Relaxed structures: In0.5Ga0.5P/In0.25Al0.625Ga0.125As0.75P0.25 on GaAs(001)

Each layer is strained to the substrate's lattice, and an alloy is one quasirandom cell.

Bulk In0.25Al0.625Ga0.125As0.75P0.25, strained in its (001) plane (10 Al, 12 As, 2 Ga, 4 In and 4 P atoms), relaxed in r2SCAN+rVV10:
32
Lattice="7.9917 0 0 0 7.9917 0 0 0 11.5471" pbc="T T T"
In 0.019 0.022 0.746
Al 3.963 0.017 0.733
In 0.03 3.974 0.734
Al 3.964 3.977 0.732
As 5.874 0.007 2.239
P 2.109 0.109 2.16
P 2.104 3.886 2.179
As 5.893 3.989 2.264
Al 2.09 1.984 3.598
In 2.054 6.004 3.565
Al 5.945 6.016 3.649
Al 5.912 1.976 3.685
As 0.028 1.898 4.953
As 7.925 6.096 5.043
P 3.973 1.988 5.085
As 4.071 5.999 5.182
Ga 0.04 0.024 6.537
Al 3.959 0.057 6.506
Al 3.998 3.934 6.472
In 7.982 3.974 6.511
P 2.022 0.011 7.902
As 5.973 0.02 7.919
As 2.112 3.986 7.988
As 5.87 3.983 8.011
Al 2.047 1.938 9.32
Ga 2.053 6.053 9.31
Al 5.945 1.98 9.374
Al 5.939 6.017 9.364
As 0.01 1.991 10.634
As 0.016 6.002 10.662
As 3.986 1.98 10.835
As 3.977 6.011 10.861

A superlattice of the two layers (15 Al, 17 As, 14 Ga, 19 In and 31 P atoms), relaxed in r2SCAN:
96
Lattice="7.9917 0 0 0 7.9917 0 0 0 34.3208" pbc="T T T"
Ga 4.016 3.95 0.637
Ga 7.967 3.989 0.627
Ga 4.027 0.049 0.655
In 7.969 0.016 0.678
P 1.996 3.984 1.893
P 2.119 0.018 2.018
P 5.99 4.044 1.989
P 5.878 7.927 2.117
Ga 5.946 5.947 3.43
In 2.042 2.045 3.505
In 5.963 2.032 3.532
In 2.041 5.955 3.47
P 7.873 5.988 4.8
P 4.113 5.882 4.94
P 0.014 1.992 4.978
P 3.995 2.111 5.098
Ga 4.038 4.043 6.433
In 7.957 4.044 6.416
In 4.031 7.948 6.428
In 7.948 7.933 6.418
P 2.103 4.111 7.786
P 5.894 4.005 7.899
P 1.99 7.877 7.903
P 5.994 0.003 8.015
Ga 2.031 5.955 9.247
In 2.025 2.034 9.252
Ga 5.959 2.039 9.268
Ga 5.966 5.964 9.255
P 0 5.885 10.513
P 7.88 2.115 10.629
P 4 5.99 10.603
P 4.102 1.998 10.72
Ga 4.025 4.037 11.968
Ga 7.947 4.044 11.987
Ga 4.037 7.947 11.973
In 7.955 7.956 11.976
P 2.007 4.009 13.221
P 2.112 7.987 13.307
P 5.967 4.124 13.353
P 5.881 7.866 13.436
In 2.064 2.029 14.782
In 5.935 2.021 14.772
In 2.045 5.97 14.809
Ga 5.935 5.971 14.856
P 7.989 2.002 16.19
P 7.902 5.985 16.172
P 4.009 2.023 16.403
P 4.071 5.966 16.364
Al 3.986 0.003 17.654
In 7.986 0.006 17.696
Al 3.996 3.991 17.73
In 7.983 3.984 17.716
P 2.116 0.089 19.073
P 2.097 3.899 19.123
As 5.863 0.008 19.202
As 5.894 3.988 19.277
Al 2.092 1.974 20.517
In 2.056 6.008 20.517
Al 5.945 6.026 20.621
Al 5.912 1.964 20.658
As 0.04 1.89 21.896
P 3.961 1.983 22.031
As 7.93 6.099 21.998
As 4.066 6 22.141
Al 3.994 3.93 23.42
Ga 0.046 0.024 23.485
Al 3.955 0.059 23.455
In 7.985 3.969 23.455
P 2.021 0.01 24.846
As 5.974 0.02 24.857
As 2.112 3.985 24.938
As 5.869 3.98 24.956
Al 2.046 1.931 26.26
Al 5.946 1.973 26.313
Al 5.941 6.021 26.304
Ga 2.052 6.059 26.254
As 0.012 1.983 27.57
As 0.017 6.009 27.605
As 3.984 1.958 27.767
As 3.976 6.029 27.798
In 0.022 0.027 29.241
In 0.036 3.97 29.208
Al 3.952 3.973 29.165
Al 3.961 0.02 29.252
P 2.123 3.876 30.632
P 2.099 0.118 30.682
As 5.867 3.985 30.679
As 5.89 0.01 30.751
In 2.06 5.977 32.035
Al 2.102 2.016 32.104
Al 5.911 2.021 32.145
Al 5.946 5.97 32.096
As 0.008 2.086 33.421
As 7.916 5.912 33.484
P 4.009 1.999 33.573
As 4.084 5.999 33.633
